Relaxed structures: amorphous Ti38Pb27Nb20Ta15 oxide

A learned potential made each cell by melting and quenching, and DFT then relaxed it at 0 K.

A cell of the glass, with its volume free (Nb7O65Pb9Ta5Ti13), relaxed in r2SCAN+rVV10:
99
Lattice="11.0303 0 0 0 11.0303 0 0 0 11.0303" pbc="T T T"
O 8.161 0.024 0.151
O 7.803 4.938 0.205
Ta 4.562 5.633 0.264
O 4.4 0.942 0.508
O 1.933 1.847 0.486
O 1.705 4.298 0.548
Pb 6.896 1.811 0.778
O 10.537 2.154 0.839
Ti 9.412 9.485 0.844
O 7.647 8.039 0.931
Ti 0.596 0.589 1.054
Ti 7.514 6.277 1.421
Pb 1.736 7.808 1.498
O 10.31 8.137 1.495
Ti 2.6 3.123 1.75
Ti 6.363 9.27 1.726
O 3.977 4.48 1.878
O 5.705 6.164 1.855
O 6.02 -0.001 2.086
O 4.363 9.068 2.066
O 2.054 10.779 2.06
O 10.358 10.846 2.198
Nb 3.92 0.079 2.259
O 8.259 9.808 2.431
O 1.023 5.771 2.492
O 3.764 1.88 2.842
O 8.42 5.985 2.922
O 7.89 1.763 2.962
O 1.374 3.027 3.016
Pb 10.149 3.6 3.002
O 3.417 7.044 3.295
O 6.334 8.442 3.445
Ta 8.955 0.356 3.47
Ti 4.628 5.337 3.514
Pb 9.386 7.905 3.742
Ta 4.519 8.518 4.013
O 4.176 10.515 4.063
O 10.322 1.447 4.228
O 5.95 4.295 4.159
Nb 1.544 5.743 4.215
O 0.857 7.602 4.325
Pb 1.715 1.146 4.533
O 3.231 4.711 4.524
Pb 5.933 2.023 4.701
O 0.12 4.813 4.954
O 8.294 10.507 5.039
O 5.041 6.697 5.101
O 3.077 8.715 5.428
Pb 7.558 5.275 5.638
O 0.405 10.044 5.579
O 7.862 2.62 5.855
O 7.924 7.808 5.939
O 5.507 9.384 5.918
Ta 1.13 8.417 6.074
O 2.16 6.428 6.245
O 1.267 2.449 6.479
Ta 7.348 9.457 6.454
O 3.156 0.477 6.687
Pb 10.164 0.675 6.685
Nb 4.034 6.116 6.681
Ti 3.757 9.858 6.812
O 10.723 7.576 6.961
O 5.662 2.348 7.176
O 5.761 5.121 7.231
O 7.308 0.311 7.327
Pb 0.444 4.562 7.331
Ti 7.609 2.248 7.58
O 3.428 4.432 7.575
O 2.117 9.125 7.67
O 9.185 9.703 7.671
O 9.039 3.803 7.789
Ti 2.058 1.691 7.904
O 4.335 7.38 7.931
Nb 5.024 3.661 8.338
O 0.913 0.327 8.356
O 6.934 8.931 8.394
O 4.577 9.872 8.456
Ti 9.783 8.073 8.556
O 8.801 6.48 8.819
O 8.911 1.292 8.912
O 3.781 1.832 8.901
O 1.262 2.931 9.033
O 6.946 3.515 9.039
Ti 1.293 9.823 9.343
Nb 8.039 10.716 9.269
Nb 8.591 4.735 9.429
O 0.329 8.221 9.419
Ti 5.504 8.297 9.359
O 6.27 0.654 9.598
Nb 4.437 0.285 9.813
O 9.009 9.107 10.015
O 4.576 4.09 10.194
O 10.236 4.376 10.155
O 5.782 6.655 10.182
O 2.785 10.194 10.222
Ti 0.62 3.211 10.729
O 5.543 9.384 10.796
O 0.1 10.423 10.839
O 3.146 6.684 11.018

A cell of the glass, with its volume free (Nb7O65Pb9Ta5Ti13), relaxed in r2SCAN+rVV10:
99
Lattice="10.9376 0 0 0 10.9376 0 0 0 10.9376" pbc="T T T"
O 3.238 1.892 0.14
Ta 9.962 5.029 0.124
O 10.62 3.208 0.176
O 3.288 9.913 0.31
Pb 5.738 9.983 0.271
O 8.026 4.436 0.408
O 8.538 0.992 0.583
Ti 7.575 2.669 0.577
Ta 2.131 8.401 0.727
O 2.304 4.715 0.864
O 0.261 8.178 1.001
Ti 4.628 2.678 1.098
O 5.021 4.687 1.101
O 1.34 1.597 1.487
O 6.45 7.23 1.588
Ti 2.792 0.32 1.808
Nb 10.257 1.39 1.771
O 4.616 0.764 1.927
O 6.341 2.462 2.031
O 10.214 5.342 2.028
Pb 8.738 8.802 1.959
O 2.786 7.099 2.101
O 8.805 2.678 2.23
Ti 6.217 5.609 2.231
Ti 3.251 5.176 2.364
O 2.081 9.639 2.371
O 6.947 10.377 2.467
O 3.605 3.198 2.623
O 10.095 10.848 2.728
Ti 9.213 4.247 3.124
Ti 6.195 0.804 3.231
O 0.056 2.643 3.335
O 7.586 5.006 3.324
Pb 4.629 8.342 3.261
O 4.831 5.879 3.388
O 2.493 0.943 3.607
Ti 1.949 2.747 3.55
O 1.965 4.801 3.594
Pb 0.669 6.767 3.719
O 9.084 7.685 3.95
O 7.497 1.515 4.452
O 5.174 10.91 4.534
O 9.869 4.386 4.769
Pb 1.164 10.332 4.843
O 6.157 7.816 5.086
O 3.342 7.941 5.139
O 1.611 2.773 5.345
O 8.234 9.889 5.342
O 10.335 1.018 5.396
Nb 7.986 7.795 5.443
Ti 10.711 2.903 5.471
O 4.526 2.404 5.567
Pb 6.318 4.538 5.742
Nb 8.472 0.705 5.828
O 0.299 6.497 5.978
Nb 4.662 0.751 6.243
O 8.116 6.092 6.228
O 8.889 2.645 6.611
Ta 4.496 7.904 6.566
O 2.95 10.863 6.607
O 5.439 9.634 6.883
O 6.658 0.868 6.983
O 0.097 3.876 7.12
O 5.059 6.217 7.072
O 0.614 9.609 7.151
O 8.036 8.409 7.34
Pb 3.269 3.686 7.485
Nb 0.227 5.826 7.617
O 8.816 10.924 7.792
O 6.364 3.674 7.895
O 3.336 8.446 7.964
Nb 6.991 9.855 8.02
O 1.98 5.844 8.099
O 4.566 1.542 8.173
Ti 9.58 3.077 8.223
Ta 2.016 9.844 8.207
O 10.181 7.314 8.399
Pb 7.873 6.44 8.579
Ti 6.234 2.113 8.661
O 10.586 1.653 8.79
O 9.575 4.797 8.961
O 1.968 0.587 9.15
O 6.256 8.664 9.238
O 8.248 2.351 9.41
O 1.657 3.475 9.374
O 7.034 0.19 9.538
O 3.936 4.635 9.491
Ta 9.215 0.482 9.686
O 1.276 8.842 9.774
O 9.291 9.507 10.015
Ti 2.357 5.304 10.084
Pb 5.221 6.321 10.136
Ti 10.408 8.018 10.109
Nb 1.38 1.927 10.327
O 0.486 5.988 10.295
O 3.069 7.039 10.535
O 5.92 2.489 10.55
O 9.101 6.86 10.828
O 10.823 0.528 10.914

A cell of the glass, with its volume free (Nb7O66Pb10Ta5Ti13), relaxed in r2SCAN+rVV10:
101
Lattice="11.2569 0 0 0 11.2569 0 0 0 11.2569" pbc="T T T"
Pb 0.465 4.299 0.142
O 3.26 6.415 0.327
O 8.889 6.391 0.463
O 0.51 7.246 0.684
O 6.571 8.198 0.915
O 10.305 2.385 0.999
Ti 5.423 9.568 0.967
O 9.333 8.746 1.164
Pb 1.918 0.718 1.273
Ta 8.558 2.794 1.292
O 4.285 0.123 1.533
Nb 2.45 7.877 1.454
O 1.601 9.519 1.521
Nb 10.201 7.014 1.701
O 5.212 2.84 1.838
O 6.701 10.669 1.784
O 4.116 8.701 1.974
O 8.46 4.367 2.175
Pb 9.07 10.733 2.154
Nb 5.698 1.111 2.355
O 7.695 1.582 2.434
O 10.906 5.43 2.681
Pb 3.862 4.387 2.899
O 5.632 5.983 2.9
O 2.048 6.916 3.015
O 8.634 6.688 3.136
O 10.768 7.972 3.423
O 1.693 2.034 3.55
Ti 9.193 4.952 3.834
Pb 3.396 10.476 4.002
O 5.257 0.838 4.085
O 8.607 9.716 4.11
Ti 0.691 6.269 4.241
O 10.049 3.2 4.289
Ti 0.672 2.904 4.609
Nb 6.168 6.022 4.601
Nb 9.138 7.976 4.587
O 5.124 4.183 4.802
O 1.43 4.596 4.816
O 7.639 4.686 4.82
O 10.15 6.006 5.068
O 7.373 7.471 5.148
O 5.127 9.483 5.147
O 7.593 2.149 5.386
O 4.517 6.751 5.389
Pb 6.993 10.875 5.584
O 1.178 7.143 5.729
O 2.675 9.181 5.813
Ti 9.353 2.357 5.964
O 0.089 1.962 6.107
Ti 6.427 3.391 6.107
O 0.432 10.456 6.105
O 10.13 8.461 6.209
Ta 4.315 8.348 6.448
O 4.893 2.441 6.623
Pb 3.567 4.725 6.698
Nb 1.009 8.753 6.79
O 9.257 0.735 6.856
O 6.182 5.176 6.865
O 9.215 3.583 7.25
Ti 11.075 0.362 7.357
O 5.903 7.834 7.494
O 8.455 6.614 7.696
O 7.879 9.482 7.697
Pb 0.125 5.057 7.79
O 2.974 7.451 7.763
O 4.547 9.69 7.942
O 6.894 2.804 7.977
O 2.097 3.376 8.018
Nb 9.333 8.184 8.027
O 0.107 7.788 8.24
O 3.647 0.722 8.296
Ti 5.316 1.684 8.259
Ti 6.62 6.248 8.319
O 1.738 9.859 8.281
O 6.493 0.162 8.384
O 10.149 10.342 8.517
O 0.746 1.208 8.677
Ti 6.21 9.343 8.849
Ti 8.407 11.127 8.886
Ta 8.477 3.383 9.134
Ta 2.417 1.999 9.226
O 4.702 5.899 9.157
Ti 3.244 10.189 9.3
O 8.933 1.541 9.42
O 7.291 4.94 9.446
O 1.597 5.617 9.519
O 4.511 2.698 9.566
O 10.124 4.19 9.617
Ta 3.042 6.736 9.641
O 6.888 7.73 9.657
O 9.545 8.073 9.868
O 7.827 10.108 10.234
O 2.651 8.537 10.333
O 2.521 0.149 10.413
Pb 0.252 9.332 10.392
O 5.046 9.771 10.376
O 2.022 2.72 10.938
Pb 5.456 4.35 10.938
O 7.565 2.994 10.958
Ti 8.081 7.953 11.164

A cell of the glass, with its volume free (Nb7O65Pb9Ta5Ti13), relaxed in r2SCAN+rVV10:
99
Lattice="11.2905 0 0 0 11.2905 0 0 0 11.2905" pbc="T T T"
Ti 2.657 6.2 0
Nb 10.835 4.714 0.198
O 0.894 6.128 0.234
O 10.34 8.536 0.241
Ta 4.678 0.234 0.275
O 3.043 4.363 0.444
O 5.442 9.589 0.39
O 1.201 0.673 0.669
Pb 7.236 6.02 0.722
O 11.207 2.708 1.148
O 8.148 9.721 1.201
O 7.607 2.358 1.38
Ti 4.388 8.139 1.421
O 5.574 4.06 1.687
O 3.334 6.62 1.867
O 4.137 0.293 2.047
O 6.024 7.627 2.037
Nb 9.857 9.07 2.032
O 10.668 5.035 2.069
Ta 11.288 1.119 2.243
O 11.19 10.411 2.233
O 8.454 7.426 2.473
O 3.742 9.213 2.68
Ti 6.95 3.43 2.81
Pb 3.752 4.615 2.916
O 10.816 7.648 2.86
O 9.542 0.999 2.959
O 8.19 4.745 2.96
Ti 9.593 6.064 3.107
Ti 7.127 8.684 3.226
O 6.306 10.477 3.474
O 1.149 1.625 3.618
Pb 1.828 8.041 3.566
O 8.718 9.692 3.633
Ti 4.388 10.807 3.717
Ti 7.945 0.363 3.79
O 6.996 1.902 3.847
O 5.846 4.398 4.299
O 3.979 1.219 4.465
O 2.493 10.507 4.538
O 3.724 6.888 4.608
O 10.061 5.864 4.83
O 6.608 7.88 4.763
Ti 2.301 1.039 5.05
Pb 0.39 4.003 5.237
O 10.13 2.525 5.308
O 4.595 9.594 5.332
O 8.382 0.321 5.535
Ti 4.885 7.648 5.61
O 1.348 8.616 5.965
O 0.37 11.259 6.003
Ti 10.063 0.975 6.116
Nb 6.344 4.678 6.059
O 10.035 8.17 6.142
O 1.632 2.242 6.4
O 8.131 5.111 6.404
Nb 2.844 9.68 6.417
O 5.422 6.164 6.746
Ta 9.588 6.331 6.702
O 3.022 0.314 6.853
O 5.998 3.164 6.936
Pb 7.687 9.407 6.986
Ti 11.147 9.283 7.056
O 3.825 8.278 7.192
O 10.972 5.351 7.324
O 9.72 10.522 7.471
O 10.653 1.583 7.806
Ta 1.276 0.817 7.861
O 1.583 10.085 8.017
O 8.625 7.291 8.122
Pb 2.01 4.339 8.383
Pb 5.526 1.719 8.522
O 10.97 8.401 8.688
O 8.101 1.368 9.015
O 6.472 9.756 8.986
Ti 9.6 0.339 9.123
O 4.176 3.7 9.091
O 1.948 1.909 9.218
Pb 4.822 7.392 9.19
O 0.257 0.172 9.539
O 2.803 6.137 9.468
Nb 9.532 7.861 9.89
O 8.979 10.044 9.875
O 6.56 3.293 10.191
O 0.551 3.695 10.243
O 9.909 6.136 10.433
O 3.43 10.928 10.381
O 7.685 7.894 10.585
Pb 1.508 9.674 10.607
Ti 0.528 1.772 10.692
Nb 7.145 9.832 10.741
O 9.856 1.337 10.8
Nb 4.699 3.943 10.843
Ta 8.059 2.332 10.881
O 6.625 0.478 11.009
O 9.11 3.883 11.015
O 5.148 5.83 10.959
O 3.365 8.041 11.099
O 4.461 2.069 11.285

A cell of the glass, with its volume free (Nb6O65Pb9Ta6Ti13), relaxed in r2SCAN+rVV10:
99
Lattice="11.2132 0 0 0 11.2132 0 0 0 11.2132" pbc="T T T"
O 6.675 2.621 0.116
O 2.864 6.104 0.072
O 9.372 6.6 0.115
O 9.223 3.701 0.328
O 8.354 0.898 0.65
Nb 2.059 4.386 0.585
O 0.47 8.09 0.62
Nb 1.683 9.487 0.748
O 5.672 11.19 0.868
Pb 11.146 1.259 0.966
O 5.436 4.921 1.236
O 4.915 7.732 1.194
O 0.532 5.315 1.317
Ti 10.577 6.663 1.454
Ta 6.683 1.266 1.637
O 9.08 9.245 1.572
O 2.234 1.005 2.182
O 2.75 3.824 2.206
Ti 9.283 3.848 2.153
O 0.376 10.372 2.317
O 5.145 2.224 2.443
O 2.712 9.528 2.442
O 9.407 5.554 2.616
O 7.727 3.106 2.782
O 10.671 2.901 2.936
Pb 5.106 9.446 2.862
Pb 4.446 5.842 3.022
O 7.223 11.202 3.029
Ta 3.408 2.157 3.108
O 10.762 7.651 3.114
Nb 10.098 9.357 3.05
Ta 1.85 10.722 3.849
O 3.705 0.477 4.14
O 5.894 7.515 4.136
O 0.984 1.107 4.42
O 8.811 9.508 4.487
O 9.511 0.817 4.603
Ti 10.723 2.22 4.661
O 3.243 3.069 4.741
Ti 7.365 3.553 4.65
O 5.913 4.727 4.668
O 0.237 9.775 4.72
Ta 7.682 0.072 4.9
O 6.962 1.8 4.891
O 9.22 3.601 5.087
Pb 10.326 5.958 5.095
O 2.778 9.853 5.298
O 8.087 6.077 5.378
Nb 6.355 6.557 5.644
O 6.019 10.552 5.606
O 0.654 3.358 5.706
O 4.086 6.679 6.027
Ti 10.127 9.692 6.047
Ti 4.121 0.185 6.102
Ti 2.279 2.845 6.348
O 10.177 8.046 6.615
O 2.539 1.114 6.684
O 5.088 1.617 6.722
O 7.268 3.475 6.678
O 8.521 10.695 6.73
O 9.839 1.844 7.142
Ti 9.049 3.433 7.152
O 3.68 3.951 7.247
O 10.228 4.874 7.215
O 6.627 7.702 7.207
Ti 5.498 3.264 7.359
O 5.808 5.396 7.421
Pb 2.241 9.084 7.395
O 11.021 10.545 7.492
O 4.082 10.307 7.57
O 1.805 5.832 7.664
Ta 3.765 5.945 7.661
Pb 6.337 9.887 7.896
Ti 0.539 4.642 8.216
O 1.441 3.079 8.253
Nb 9.6 0.248 8.41
O 3.646 7.586 8.652
O 8.563 6.515 8.831
Ti 6.687 6.505 8.851
O 7.77 0.952 9.038
O 8.765 3.537 9.036
Pb 10.414 7.903 8.984
O 5.602 3.01 9.06
O 9.176 9.816 9.36
Pb 2.665 1.722 9.625
O 4.803 5.668 9.614
O 11 5.174 9.755
O 10.108 1.329 9.866
O 6.071 7.858 9.921
O 7.133 5.154 10.235
Ti 9.091 5.153 10.164
Ti 8.35 2.088 10.294
Nb 4.224 7.368 10.733
O 3.654 3.549 10.802
Ta 5.523 4.122 10.806
O 3.095 8.927 10.836
O 1.205 10.904 10.923
O 1.205 2.906 11.086
Pb 7.61 9.71 11.122

A cell of the glass, with its volume free (Nb7O65Pb9Ta5Ti13), relaxed in r2SCAN+rVV10:
99
Lattice="10.9979 0 0 0 10.9979 0 0 0 10.9979" pbc="T T T"
Ta 5.927 0.664 0.256
O 10.556 2.642 0.366
Pb 8.232 3.428 0.399
O 9.587 5.536 0.506
O 1.586 7.675 0.789
O 4.737 7.501 0.896
O 4.19 0.255 0.996
O 6.412 9.69 0.973
O 4.006 3.572 1.155
Ti 4.78 5.171 1.287
O 9.674 8.299 1.363
O 0.822 10.239 1.458
Nb 2.361 0.368 1.559
Pb 0.32 4.409 1.827
O 6.454 1.553 1.866
Pb 9.526 10.974 1.927
O 6.425 4.31 2.238
Ti 1.43 8.53 2.409
O 9.261 3.418 2.506
O 7.706 6.897 2.62
O 2.897 9.641 2.665
O 1.98 1.689 2.791
O 4.697 6.006 3.009
Pb 5.115 8.768 3.008
Ti 5.995 2.68 3.243
O 10.368 6.216 3.276
O 2.07 6.979 3.327
Ta 9.194 8.034 3.324
O 8.272 9.598 3.538
Ti 6.816 5.641 3.61
O 10.988 8.833 3.57
O 4.498 1.806 3.825
O 10.065 1.114 3.971
O 2.671 4.197 4.072
Nb 9.227 2.705 4.224
Ti 3.263 5.969 4.226
O 7.382 2.145 4.275
Ti 2.871 2.377 4.375
O 10.871 3.871 4.625
O 5.641 4.165 4.645
O 8.208 4.979 4.592
O 3.952 7.82 4.839
Nb 10.465 5.635 5.047
O 6.485 6.952 4.986
O 9.201 7.395 5.224
O 2.097 1.148 5.55
O 0.958 6.399 5.867
Pb 1.695 8.659 5.859
O 3.902 5.674 6.073
Pb 6.773 0.039 6.169
O 9.364 2.479 6.25
Ti 7.87 6.411 6.202
O 3.789 2.817 6.262
Pb 10.871 0.618 6.393
Ti 4.869 7.458 6.381
Ta 5.122 4.133 6.452
O 9.362 5.205 6.738
O 5.744 9.059 6.807
O 6.786 3.364 6.979
O 6.171 5.86 7.097
O 4.698 0.35 7.179
Ti 2.963 1.294 7.329
O 3.48 8.23 7.33
O 10.977 8.997 7.511
O 8.005 7.476 7.649
O 8.526 10.327 7.608
Ta 8.627 3.394 7.771
O 1.209 1.788 7.952
O 2.608 10.526 8.04
Ti 9.308 8.666 8.136
Ti 4.372 9.749 8.112
Pb 0.684 5.567 8.315
O 8.102 1.809 8.607
O 4.752 4.55 8.575
O 3.561 2.234 8.816
O 10.26 3.404 8.828
O 7.942 4.881 8.961
O 5.41 7.457 8.961
Nb 6.311 5.798 9.136
O 1.958 7.177 9.176
O 10.141 7.138 9.322
Ti 8.71 0.18 9.352
O 10.446 0.595 9.484
Pb 1.095 9.627 9.585
O 5.752 10.312 9.576
Ta 0.598 2.278 9.835
O 8.991 9.294 9.866
O 1.91 3.697 10.037
Nb 3.928 3.539 10.057
O 3.768 8.974 10.077
O 5.442 2.233 10.389
O 7.261 7.192 10.54
Ti 2.933 7.296 10.612
Nb 5.702 8.582 10.652
O 5.902 4.899 10.77
O 3.51 5.539 10.83
O 7.88 0.664 10.92
O 1.837 1.082 10.862
Nb 9.159 7.202 10.919
